Relaxed structures from a DFT study of interstitial H in amorphous In-Ga-Zn oxide (In:Ga:Zn = 4:2:3)

They can include metastable forms and reference structures, such as a clean host or a free molecule. Learned potentials proposed many of the starting structures, and made any amorphous part.

A periodic cell (Ga16In32O96Zn24), relaxed in r2SCAN:
168
Lattice="13.0345 0 0 0 13.0345 0 0 0 13.0345" pbc="T T T"
O 12.659 4.136 0.248
In 8.179 4.127 0.368
O 0.399 1.153 0.478
In 12.569 6.283 0.505
O 10.775 7.505 0.507
O 5.797 0.255 0.719
O 7.71 8.477 0.795
In 3.228 5.582 0.941
O 8.196 11.564 0.88
O 6.271 3.334 0.956
Zn 9.058 6.948 1.006
Zn 1.786 8.685 1.245
Zn 11.342 9.35 1.342
O 4.806 9.974 1.416
O 8.368 1.377 1.529
O 3.199 0.951 1.634
Ga 6.584 1.614 1.62
O 13.017 8.126 1.64
In 11.914 12.946 1.601
In 6.193 11.465 1.669
O 12.32 10.956 1.805
Ga 1.464 1.252 1.947
O 11.394 2.199 1.9
O 8.707 5.289 2.078
O 2.095 10.342 2.138
O 2.953 7.314 2.151
Zn 12.666 3.651 2.288
O 3.562 4.264 2.455
Zn 5.389 3.937 2.576
O 12.901 5.499 2.57
Zn 7.897 8.952 2.682
O 9.856 9.497 2.711
Zn 9.187 11.401 2.663
In 9.715 1.826 3.05
O 0.583 12.984 3.033
O 1.141 2.657 3.122
Ga 0.705 11.028 3.108
O 5.734 1.917 3.247
Zn 3.705 10.357 3.172
O 10.371 12.829 3.198
Zn 4.168 0.706 3.322
O 7.402 10.76 3.309
O 4.915 11.956 3.41
In 13.027 7.285 3.545
Ga 7.89 5.549 3.688
O 7.528 7.409 3.757
Ga 3.278 7.504 3.923
O 6.26 4.77 4.072
In 2.649 3.848 4.199
O 8.459 3.008 4.264
O 12.781 9.854 4.314
O 4.336 8.903 4.463
In 10.745 9.386 4.597
Zn 0.952 1.217 4.667
O 2.135 11.04 4.69
Zn 6.156 11.211 4.728
O 2.962 0.992 4.823
O 1.574 7.727 4.816
O 10.846 2.026 4.897
O 3.365 5.9 4.896
O 11.465 7.439 4.862
In 6.477 2.624 5.096
O 8.818 5.442 5.295
In 11.06 12.986 5.342
Ga 9.871 3.55 5.428
O 10 11.152 5.394
O 4.297 3.313 5.455
Ga 7.518 7.985 5.504
Zn 3.264 12.229 5.616
O 11.249 4.814 5.682
O 1.418 3.135 5.774
In 1.258 9.566 5.817
O 13.02 0.145 5.918
In 5.147 5.325 5.906
Ga 10.272 6.517 5.911
O 9.287 8.348 5.934
O 6.966 9.749 5.929
O 6.922 0.885 6.204
O 4.945 11.436 6.301
O 6.12 7.189 6.415
In 13.014 4.345 6.562
Zn 2.46 6.753 6.583
In 4.965 9.169 6.554
In 3.126 2.069 6.778
O 6.529 3.905 6.801
In 8.662 10.629 6.846
O 2.919 8.678 7.041
O 9.299 3.251 7.2
O 10.247 0.078 7.317
Zn 8.097 5.088 7.285
O 2.839 0.013 7.422
O 1.025 5.847 7.499
O 0.333 10.429 7.468
In 8.492 1.205 7.586
O 3.936 5.737 7.648
In 0.918 12.388 7.625
O 9.585 6.341 7.664
In 5.611 12.895 7.663
O 4.826 1.867 8.106
O 7.72 12.151 8.111
O 12.244 3.741 8.392
O 11.751 7.841 8.406
O 2.236 2.805 8.607
Ga 6.058 3.344 8.592
Ga 9.911 7.956 8.572
O 9.253 9.708 8.558
Ga 10.473 3.524 8.655
Zn 2.628 4.742 8.73
O 5.197 9.291 8.738
Ga 11.135 0.277 8.943
O 6.992 5.126 8.916
O 12.933 0.52 8.99
Zn 12.794 9.403 8.966
In 3.089 8.911 9.144
O 7.269 2.006 9.151
Zn 0.432 2.432 9.233
In 5.198 6.199 9.313
O 10.18 1.789 9.376
In 13.024 6.438 9.376
O 1.212 8.18 9.738
O 5.176 12.415 9.65
Zn 3.689 2.078 9.821
O 4.702 4.065 9.802
O 2.374 10.795 9.767
In 8.629 11.457 9.896
O 9.617 4.297 10.02
O 10.61 11.991 10.098
O 1.458 5.16 10.178
O 3.692 7.221 10.22
O 9.497 7.524 10.316
Ga 6.185 9.146 10.289
Ga 3.509 12.075 10.354
In 8.284 5.808 10.495
O 6.634 7.313 10.473
Zn 6.337 0.599 10.65
In 8.664 2.446 10.757
O 12.252 9.785 10.778
O 2.677 0.667 10.879
O 7.529 10.186 11.009
O 8.145 0.284 11.182
O 0.091 2.404 11.151
Zn 2.108 7.214 11.323
O 5.029 1.793 11.404
O 12.306 6.631 11.376
Zn 1.12 10.249 11.352
O 7.234 3.846 11.476
In 11.004 8.244 11.528
Zn 0.836 0.599 11.581
Ga 11.481 11.435 11.688
In 1.249 4.086 11.92
O 5.224 9.03 11.878
O 0.223 11.885 11.864
In 5.176 3.857 11.979
O 3.884 11.685 12.152
O 2.341 9.108 12.419
O 10.385 10.118 12.549
O 9.636 2.863 12.564
O 3.152 3.697 12.648
O 8.087 6.09 12.577
In 6.303 7.378 12.663
O 10.856 0.077 12.784
In 3.932 0.676 12.792
In 11.626 2.336 12.761
Ga 3.966 9.971 12.831
Zn 8.429 9.997 12.773
O 1.599 6.15 12.85
Zn 8.884 0.155 13.033
O 5.065 5.787 13

A periodic cell (Ga16HIn32O96Zn24, charge +1), relaxed in r2SCAN:
169
Lattice="13.0345 0 0 0 13.0345 0 0 0 13.0345" pbc="T T T"
In 11.663 2.708 0.037
O 5.161 5.755 0.044
In 12.501 6.44 0.074
In 8.201 4.244 0.347
O 12.814 4.419 0.336
O 10.764 7.74 0.267
O 0.113 1.241 0.601
O 5.735 0.286 0.781
In 3.251 5.66 0.82
O 7.646 8.498 0.841
Zn 9.084 7.091 0.948
O 8.136 11.474 0.914
O 6.323 3.359 0.968
Zn 1.675 8.476 1.272
In 12.031 12.508 1.323
O 8.348 1.228 1.535
O 4.792 9.977 1.481
O 3.092 1.201 1.608
Ga 6.603 1.637 1.628
Zn 11.417 9.03 1.592
O 12.474 10.564 1.736
In 6.162 11.487 1.718
H 3.248 3.25 1.841
O 12.956 7.604 1.83
Ga 1.314 1.186 1.987
O 8.623 5.499 2.044
O 11.142 2.931 2.097
O 2.934 7.172 2.184
O 3.469 4.061 2.349
O 2.078 9.999 2.324
Zn 5.43 3.957 2.589
Zn 7.807 8.98 2.739
Zn 9.206 11.324 2.656
O 9.851 9.377 2.773
O 0.566 12.76 2.887
In 9.751 1.68 2.959
O 10.531 12.703 2.999
Zn 12.505 3.632 3.138
O 5.681 1.962 3.224
Zn 3.727 10.349 3.233
Ga 0.736 10.87 3.199
Zn 4.112 0.733 3.298
O 1.092 2.484 3.259
O 7.398 10.802 3.362
O 4.889 11.989 3.437
Ga 7.847 5.704 3.685
In 0.104 6.947 3.779
Ga 3.307 7.563 3.93
O 6.216 4.898 4.012
O 0.555 4.959 4.047
O 7.62 7.545 3.973
O 8.403 2.828 4.208
In 2.469 3.956 4.29
O 4.442 8.893 4.47
O 12.687 9.945 4.495
O 11.345 7.272 4.742
In 10.722 9.254 4.69
O 2.158 11.016 4.718
Zn 1.016 1.139 4.77
O 10.844 1.814 4.808
O 3.387 5.93 4.839
O 1.627 7.845 4.801
Zn 6.186 11.252 4.777
O 2.998 0.928 4.86
In 6.45 2.535 5.105
In 11.105 12.806 5.236
Ga 9.816 3.295 5.334
O 11.201 4.543 5.33
O 8.713 5.411 5.29
O 9.902 11.051 5.279
O 4.216 3.34 5.385
Zn 3.287 12.204 5.655
Ga 7.573 7.997 5.755
O 13.032 0.012 5.887
O 1.398 2.964 5.914
In 5.119 5.313 5.87
Ga 10.32 6.209 5.867
In 1.245 9.603 5.902
O 7.09 9.78 6.066
O 6.895 0.828 6.25
O 4.979 11.426 6.326
In 12.998 4.355 6.359
O 9.364 8.014 6.362
Zn 2.444 6.756 6.6
O 6.098 7.192 6.573
In 4.99 9.206 6.569
In 3.134 2.089 6.812
O 6.447 3.858 6.76
In 8.667 11.014 6.923
O 2.933 8.695 7.02
O 9.232 3.19 7.089
Zn 8.092 4.98 7.163
O 0.77 6.044 7.191
O 10.152 12.993 7.196
O 2.871 0.017 7.464
O 3.87 5.696 7.596
O 0.426 10.493 7.58
In 8.467 1.247 7.678
O 10.008 5.742 7.66
In 0.925 12.469 7.684
In 5.573 12.898 7.732
O 4.812 1.906 8.134
Ga 9.883 8.103 8.245
O 12.234 3.907 8.298
O 11.709 8.008 8.312
O 7.66 12.273 8.306
Ga 10.399 3.924 8.467
O 9.308 9.889 8.49
Ga 6.034 3.384 8.598
O 2.255 2.787 8.738
O 5.11 9.369 8.739
Ga 11.101 0.398 8.785
O 7.036 5.186 8.791
O 12.901 0.685 8.935
Zn 2.859 4.658 8.937
Zn 12.808 9.46 9.036
In 5.271 6.359 9.097
In 12.929 6.42 9.111
In 3.005 8.984 9.105
O 10.112 1.891 9.159
O 7.23 2.089 9.222
Zn 0.35 2.611 9.233
O 1.159 8.123 9.611
O 5.046 12.545 9.723
Zn 3.652 1.904 9.836
O 4.748 4.226 9.79
O 9.37 7.547 9.926
O 2.291 10.796 9.906
O 10.675 12.11 9.942
In 8.724 11.352 10.027
O 9.654 4.311 10.066
O 1.427 5.237 10.085
O 3.707 7.255 10.077
Ga 6.03 9.184 10.315
In 8.283 5.825 10.399
O 6.598 7.363 10.441
Ga 3.447 12.056 10.473
Zn 6.362 0.661 10.643
In 8.784 2.469 10.751
O 12.303 9.837 10.881
O 2.579 0.64 11.02
O 7.228 10.355 11.001
O 12.084 6.678 11.077
Zn 2.088 7.163 11.094
O 8.161 0.357 11.204
O 0.044 2.531 11.224
In 10.796 8.355 11.201
O 4.97 1.835 11.412
O 7.282 3.893 11.472
Ga 11.387 11.475 11.541
Zn 0.673 0.704 11.591
Zn 1.088 10.354 11.563
O 9.881 10.236 11.742
In 5.224 3.891 11.922
In 1.263 4.169 11.853
O 5.101 8.948 11.927
O 0.117 11.98 12.058
O 3.844 11.664 12.262
O 8.19 6.198 12.48
O 2.252 9.137 12.531
O 9.669 2.914 12.632
O 3.158 3.845 12.641
In 6.323 7.372 12.622
O 1.608 6.322 12.737
Zn 8.201 10 12.703
In 3.914 0.676 12.823
O 10.712 12.811 12.806
Ga 3.905 9.93 12.924
Zn 8.803 0.052 13.024

A periodic cell (Ga16HIn32O96Zn24, charge +1), relaxed in HSE06:
169
Lattice="13.0345 0 0 0 13.0345 0 0 0 13.0345" pbc="T T T"
O 5.156 5.758 0.019
In 11.666 2.748 0.06
In 12.524 6.459 0.069
In 8.195 4.236 0.337
O 12.813 4.445 0.294
O 10.78 7.731 0.26
O 0.065 1.244 0.616
O 5.717 0.298 0.83
In 3.264 5.669 0.821
O 7.654 8.475 0.823
Zn 9.092 7.07 0.917
O 8.106 11.467 0.906
O 6.329 3.368 0.988
Zn 1.697 8.469 1.286
In 12.016 12.5 1.339
O 8.346 1.236 1.538
O 4.79 9.998 1.476
O 3.065 1.192 1.588
Ga 6.606 1.651 1.646
Zn 11.424 9.021 1.597
In 6.154 11.493 1.728
H 3.232 3.275 1.845
O 12.963 7.592 1.841
O 12.464 10.569 1.753
Ga 1.293 1.194 1.981
O 8.61 5.49 2.028
O 11.134 2.959 2.109
O 2.966 7.169 2.192
O 3.461 4.075 2.358
O 2.07 9.985 2.353
Zn 5.422 3.953 2.612
Zn 9.193 11.328 2.641
Zn 7.816 8.974 2.723
O 9.86 9.389 2.779
O 0.563 12.758 2.871
In 9.746 1.699 2.95
O 10.507 12.719 3.008
O 5.683 1.969 3.242
Zn 12.487 3.625 3.2
Zn 3.725 10.352 3.229
Ga 0.732 10.872 3.203
Zn 4.108 0.736 3.278
O 1.085 2.488 3.257
O 7.392 10.793 3.352
O 4.887 11.991 3.445
Ga 7.85 5.704 3.676
In 0.098 6.951 3.792
Ga 3.305 7.563 3.942
O 6.215 4.923 4.014
O 7.654 7.543 3.972
O 0.563 4.975 4.053
O 8.39 2.819 4.207
In 2.46 3.97 4.298
O 4.429 8.9 4.484
O 12.704 9.926 4.496
In 10.742 9.269 4.677
O 2.146 11.037 4.731
Zn 1.029 1.133 4.759
O 10.818 1.832 4.795
O 11.345 7.285 4.753
O 1.622 7.838 4.808
Zn 6.176 11.235 4.773
O 3.005 0.937 4.852
O 3.388 5.938 4.857
In 6.455 2.537 5.114
In 11.067 12.836 5.234
Ga 9.799 3.321 5.326
O 11.223 4.537 5.332
O 8.743 5.371 5.262
O 9.927 11.044 5.309
O 4.204 3.355 5.387
Ga 7.574 8.006 5.747
Zn 3.298 12.215 5.658
O 12.995 0.021 5.85
O 1.399 2.977 5.911
In 5.118 5.318 5.872
Ga 10.321 6.204 5.862
In 1.267 9.605 5.892
O 7.095 9.786 6.064
O 6.9 0.847 6.266
O 4.985 11.431 6.342
In 12.997 4.345 6.39
O 9.351 7.989 6.377
O 6.098 7.202 6.54
Zn 2.447 6.748 6.61
In 4.996 9.201 6.574
In 3.129 2.092 6.802
O 6.441 3.866 6.755
In 8.67 11.005 6.923
O 2.942 8.691 7.019
O 9.231 3.179 7.081
Zn 8.097 4.97 7.161
O 0.784 6.015 7.229
O 10.14 13.004 7.194
O 2.819 0.039 7.442
O 3.886 5.694 7.609
O 10.01 5.716 7.644
O 0.463 10.498 7.569
In 0.885 12.485 7.628
In 8.466 1.25 7.684
In 5.596 12.903 7.727
O 4.806 1.903 8.115
Ga 9.892 8.105 8.241
O 12.219 3.845 8.283
O 11.716 8.004 8.319
O 7.67 12.264 8.296
Ga 10.394 3.912 8.458
O 9.317 9.888 8.48
Ga 6.027 3.379 8.59
O 2.256 2.779 8.736
O 5.114 9.376 8.735
Ga 11.078 0.394 8.791
O 7.03 5.186 8.79
O 12.874 0.667 8.906
Zn 2.852 4.644 8.933
Zn 12.815 9.47 9.02
In 5.26 6.326 9.13
In 12.964 6.458 9.131
In 3.018 8.986 9.092
O 10.085 1.88 9.164
O 7.222 2.09 9.213
Zn 0.349 2.581 9.24
O 1.179 8.143 9.617
O 5.032 12.582 9.702
Zn 3.648 1.87 9.824
O 4.754 4.218 9.796
O 9.388 7.534 9.917
O 2.33 10.771 9.932
O 9.632 4.301 10.047
In 8.724 11.33 10.014
O 10.65 12.116 9.956
O 1.437 5.249 10.096
O 3.723 7.278 10.077
Ga 6.028 9.167 10.309
In 8.29 5.826 10.381
O 6.599 7.353 10.436
Ga 3.462 12.05 10.478
Zn 6.357 0.684 10.637
In 8.777 2.47 10.755
O 12.297 9.838 10.868
O 2.585 0.619 11.037
O 7.231 10.343 10.973
O 12.108 6.7 11.08
Zn 2.113 7.182 11.105
O 8.15 0.381 11.213
O 0.075 2.533 11.237
In 10.804 8.35 11.195
O 4.954 1.835 11.43
O 7.27 3.864 11.485
Ga 11.377 11.461 11.543
Zn 0.676 0.7 11.617
Zn 1.089 10.352 11.551
O 9.875 10.209 11.723
In 1.273 4.179 11.849
In 5.219 3.882 11.927
O 5.127 8.941 11.936
O 0.105 11.976 12.049
O 3.893 11.665 12.255
O 8.186 6.175 12.456
O 2.264 9.152 12.547
O 9.685 2.935 12.622
O 3.156 3.871 12.646
In 6.334 7.355 12.611
O 1.626 6.34 12.748
Zn 8.191 10 12.69
In 3.922 0.661 12.831
O 10.692 12.739 12.836
Ga 3.924 9.93 12.914
Zn 8.792 0.047 13.025

A periodic cell (Ga16HIn32O96Zn24, charge +1), relaxed in r2SCAN:
169
Lattice="13.0345 0 0 0 13.0345 0 0 0 13.0345" pbc="T T T"
In 11.69 2.711 0.017
O 5.095 5.739 0.014
In 12.54 6.417 0.099
O 10.769 7.708 0.283
In 8.211 4.223 0.38
O 12.87 4.398 0.399
O 0.106 1.234 0.611
O 5.67 0.325 0.828
O 7.631 8.499 0.791
In 3.231 5.48 0.918
Zn 9.069 7.087 0.936
O 8.117 11.478 0.891
O 6.33 3.362 0.995
Zn 1.718 8.454 1.318
In 12.056 12.481 1.298
O 4.822 9.969 1.476
O 8.365 1.213 1.559
O 3.076 1.416 1.615
Ga 6.625 1.646 1.639
Zn 11.401 9.021 1.577
H 3.211 2.426 1.734
O 12.478 10.538 1.74
In 6.157 11.512 1.712
O 12.988 7.609 1.811
Ga 1.235 1.21 2.035
O 11.136 2.96 2.071
O 8.666 5.482 2.054
O 2.935 7.124 2.186
O 2.097 10.031 2.283
O 3.44 3.952 2.365
Zn 5.328 3.914 2.609
Zn 9.206 11.363 2.646
Zn 7.784 9.016 2.687
O 9.829 9.412 2.743
O 0.604 12.726 2.852
In 9.799 1.689 2.966
O 10.562 12.715 2.989
Zn 12.523 3.677 3.058
Zn 3.726 10.334 3.241
Ga 0.748 10.855 3.2
O 5.75 1.925 3.265
O 1.042 2.475 3.308
O 7.403 10.839 3.343
O 4.873 11.979 3.427
Zn 4.215 0.747 3.462
Ga 7.802 5.713 3.639
In 0.108 6.947 3.758
O 7.438 7.547 3.823
Ga 3.305 7.542 3.926
O 6.251 4.787 4.018
O 0.532 4.959 4.059
In 2.513 3.971 4.249
O 8.526 2.854 4.281
O 4.428 8.88 4.455
O 12.671 10.019 4.529
O 11.348 7.305 4.663
In 10.698 9.3 4.663
O 2.178 10.984 4.712
O 10.995 1.813 4.79
O 1.618 7.864 4.771
Zn 6.178 11.213 4.764
O 2.98 0.923 4.887
Zn 0.991 1.248 4.875
O 3.394 5.936 4.876
In 6.54 2.584 5.113
O 8.556 5.713 5.333
O 9.888 11.118 5.29
In 11.164 12.791 5.265
Ga 9.955 3.208 5.413
O 4.266 3.327 5.388
O 11.125 4.63 5.389
Ga 7.592 7.886 5.635
Zn 3.262 12.18 5.684
Ga 10.27 6.318 5.8
O 0.057 0.013 5.94
O 1.448 3.038 5.916
In 5.15 5.293 5.873
In 1.237 9.599 5.913
O 7.035 9.693 5.971
O 6.936 0.84 6.24
O 9.384 8.239 6.175
In 13 4.42 6.315
O 4.985 11.404 6.318
O 6.11 7.16 6.541
In 5 9.144 6.542
Zn 2.462 6.721 6.604
In 3.189 2.103 6.807
O 6.518 3.878 6.778
In 8.622 10.777 6.875
O 2.928 8.666 7.013
O 9.286 3.201 7.14
O 10.285 0.073 7.212
Zn 8.156 5.027 7.209
O 0.756 6.092 7.208
O 2.923 0.01 7.479
O 3.897 5.677 7.601
O 9.884 6.076 7.618
O 0.482 10.494 7.625
In 8.505 1.161 7.666
In 0.98 12.478 7.745
In 5.608 12.877 7.701
O 4.882 1.879 8.119
O 12.215 3.747 8.162
O 7.725 12.181 8.234
Ga 9.899 7.935 8.259
O 11.735 8.02 8.449
O 9.272 9.74 8.492
Ga 6.096 3.363 8.593
Ga 10.465 3.619 8.583
O 2.337 2.753 8.703
O 5.123 9.26 8.724
Ga 11.196 0.374 8.819
O 7.059 5.166 8.831
Zn 2.894 4.664 8.958
O 12.993 0.673 9.063
In 5.294 6.343 9.099
In 3.023 8.932 9.091
Zn 12.827 9.491 9.085
O 7.294 2.05 9.201
Zn 0.453 2.729 9.248
In 13.031 6.476 9.188
O 10.164 1.825 9.264
O 5.097 12.486 9.704
Zn 3.724 1.919 9.815
O 4.777 4.183 9.778
O 1.195 8.163 9.751
O 1.274 4.96 9.948
O 2.354 10.765 9.934
O 10.724 12.034 9.899
O 9.669 4.281 10.043
O 3.639 7.128 10.043
O 9.375 7.512 10.01
In 8.772 11.255 9.972
Ga 6.052 9.165 10.306
In 8.299 5.796 10.436
O 6.59 7.347 10.464
Ga 3.492 12.053 10.472
Zn 6.404 0.594 10.618
In 8.764 2.437 10.793
O 12.328 9.821 10.948
O 2.618 0.646 10.997
O 7.216 10.371 10.977
O 12.123 6.647 11.125
O 8.191 0.333 11.205
O 0.034 2.537 11.233
In 10.826 8.322 11.214
Zn 2.247 7.417 11.326
Zn 0.655 0.692 11.434
O 5.046 1.812 11.376
O 7.301 3.868 11.487
Ga 11.395 11.449 11.541
Zn 1.115 10.374 11.565
O 9.878 10.213 11.717
In 5.238 3.888 11.91
In 1.291 4.173 11.855
O 5.05 8.934 11.883
O 0.138 11.998 12.038
O 3.834 11.7 12.295
O 8.148 6.163 12.511
O 2.275 9.12 12.547
O 9.685 2.907 12.642
O 3.179 3.714 12.585
In 6.279 7.35 12.632
O 1.674 6.24 12.719
Zn 8.198 10.001 12.677
In 3.925 0.743 12.775
O 10.72 12.77 12.794
Ga 3.933 9.954 12.929
Zn 8.822 0.042 13.025

A periodic cell (Ga16HIn32O96Zn24, charge +1), relaxed in HSE06:
169
Lattice="13.0345 0 0 0 13.0345 0 0 0 13.0345" pbc="T T T"
O 5.102 5.742 0.006
In 11.683 2.775 0.061
In 12.571 6.437 0.091
O 12.873 4.428 0.322
O 10.79 7.694 0.276
In 8.194 4.228 0.362
O 0.043 1.243 0.621
O 7.643 8.474 0.784
O 5.643 0.33 0.895
In 3.246 5.489 0.926
Zn 9.084 7.064 0.906
O 8.086 11.466 0.891
O 6.332 3.366 1.008
Zn 1.75 8.427 1.314
In 12.032 12.461 1.306
O 4.801 9.996 1.482
O 8.357 1.221 1.557
O 3.028 1.422 1.58
Zn 11.415 8.995 1.594
Ga 6.624 1.659 1.658
H 3.178 2.416 1.7
In 6.15 11.504 1.729
O 13.003 7.588 1.823
O 12.463 10.534 1.75
Ga 1.193 1.222 2.033
O 8.636 5.474 2.025
O 11.128 3.004 2.108
O 2.981 7.122 2.204
O 2.084 9.989 2.319
O 3.435 3.972 2.381
Zn 5.325 3.922 2.626
Zn 9.197 11.355 2.646
Zn 7.811 8.988 2.677
O 9.842 9.413 2.749
O 0.602 12.708 2.808
In 9.779 1.712 2.954
O 10.537 12.74 2.99
Zn 12.458 3.635 3.246
Zn 3.715 10.339 3.247
Ga 0.734 10.84 3.191
O 5.737 1.939 3.277
O 1.02 2.466 3.321
O 7.394 10.807 3.339
Zn 4.213 0.746 3.441
O 4.875 11.979 3.442
Ga 7.827 5.681 3.644
In 0.137 6.936 3.766
Ga 3.327 7.546 3.943
O 7.536 7.517 3.858
O 6.246 4.818 4.027
O 0.567 4.965 4.092
O 8.468 2.787 4.267
In 2.516 3.983 4.259
O 4.438 8.895 4.48
O 12.691 9.961 4.514
O 11.371 7.295 4.642
In 10.716 9.289 4.654
O 2.163 11.005 4.722
O 10.934 1.88 4.782
O 1.636 7.848 4.789
Zn 6.164 11.215 4.764
O 2.999 0.93 4.882
Zn 1.021 1.232 4.873
O 3.417 5.947 4.897
In 6.512 2.582 5.127
O 8.726 5.413 5.232
In 11.108 12.863 5.237
O 9.926 11.116 5.277
O 4.258 3.342 5.409
Ga 9.869 3.321 5.367
O 11.211 4.607 5.405
Ga 7.576 8.002 5.627
Zn 3.268 12.19 5.69
Ga 10.288 6.299 5.756
O 0.002 0.018 5.883
O 1.458 3.028 5.922
In 5.163 5.311 5.882
In 1.255 9.595 5.894
O 7.048 9.769 5.999
O 9.384 8.186 6.1
O 6.922 0.853 6.265
O 4.979 11.425 6.341
In 13.031 4.398 6.38
O 6.143 7.193 6.496
Zn 2.483 6.734 6.612
In 5.002 9.169 6.566
In 3.183 2.099 6.81
O 6.513 3.886 6.777
In 8.663 10.864 6.858
O 2.942 8.681 7.018
O 9.295 3.2 7.131
O 10.223 0.045 7.195
Zn 8.156 5.027 7.202
O 0.815 6.045 7.259
O 2.848 0.033 7.46
O 3.93 5.692 7.622
O 9.854 6.09 7.567
O 0.496 10.486 7.599
In 8.489 1.192 7.668
In 0.92 12.476 7.669
In 5.627 12.878 7.714
O 4.865 1.88 8.115
O 12.229 3.749 8.22
Ga 9.923 7.912 8.23
O 7.736 12.181 8.246
O 11.756 7.99 8.409
O 9.296 9.718 8.406
Ga 6.084 3.366 8.589
Ga 10.469 3.589 8.575
O 2.314 2.75 8.716
O 5.12 9.34 8.725
Ga 11.136 0.342 8.805
O 7.048 5.174 8.829
Zn 2.876 4.64 8.921
O 12.926 0.643 8.979
In 3.029 8.969 9.084
Zn 12.826 9.476 9.054
O 7.282 2.063 9.192
In 5.272 6.295 9.17
In 0.031 6.493 9.201
O 10.136 1.811 9.251
Zn 0.426 2.613 9.252
O 1.214 8.183 9.737
O 5.071 12.537 9.698
Zn 3.709 1.899 9.82
O 4.774 4.178 9.789
In 8.786 11.143 9.924
O 10.674 12.022 9.906
O 9.645 4.273 10.009
O 1.374 5.088 10.014
O 9.401 7.506 9.982
O 2.364 10.768 9.95
O 3.702 7.237 10.074
Ga 6.028 9.152 10.305
In 8.307 5.804 10.41
O 6.594 7.347 10.459
Ga 3.487 12.059 10.481
Zn 6.398 0.624 10.617
In 8.755 2.455 10.8
O 12.311 9.821 10.915
O 7.22 10.354 10.944
O 2.613 0.636 11.037
O 12.15 6.671 11.122
O 0.074 2.53 11.238
In 10.834 8.305 11.212
O 8.16 0.429 11.257
Zn 2.249 7.392 11.306
O 5.022 1.82 11.4
O 7.283 3.865 11.492
Zn 1.104 10.362 11.549
Ga 11.376 11.428 11.537
Zn 0.666 0.698 11.558
O 9.863 10.168 11.687
In 1.308 4.18 11.839
In 5.23 3.881 11.926
O 5.107 8.946 11.924
O 0.114 11.982 12.042
O 3.871 11.696 12.287
O 8.158 6.156 12.475
O 2.287 9.132 12.547
O 9.702 2.957 12.634
O 3.179 3.751 12.596
In 6.297 7.334 12.624
Zn 8.18 10.002 12.667
In 3.943 0.718 12.787
O 1.694 6.274 12.754
O 10.688 12.677 12.821
Ga 3.941 9.951 12.925
Zn 8.802 0.035 13.03
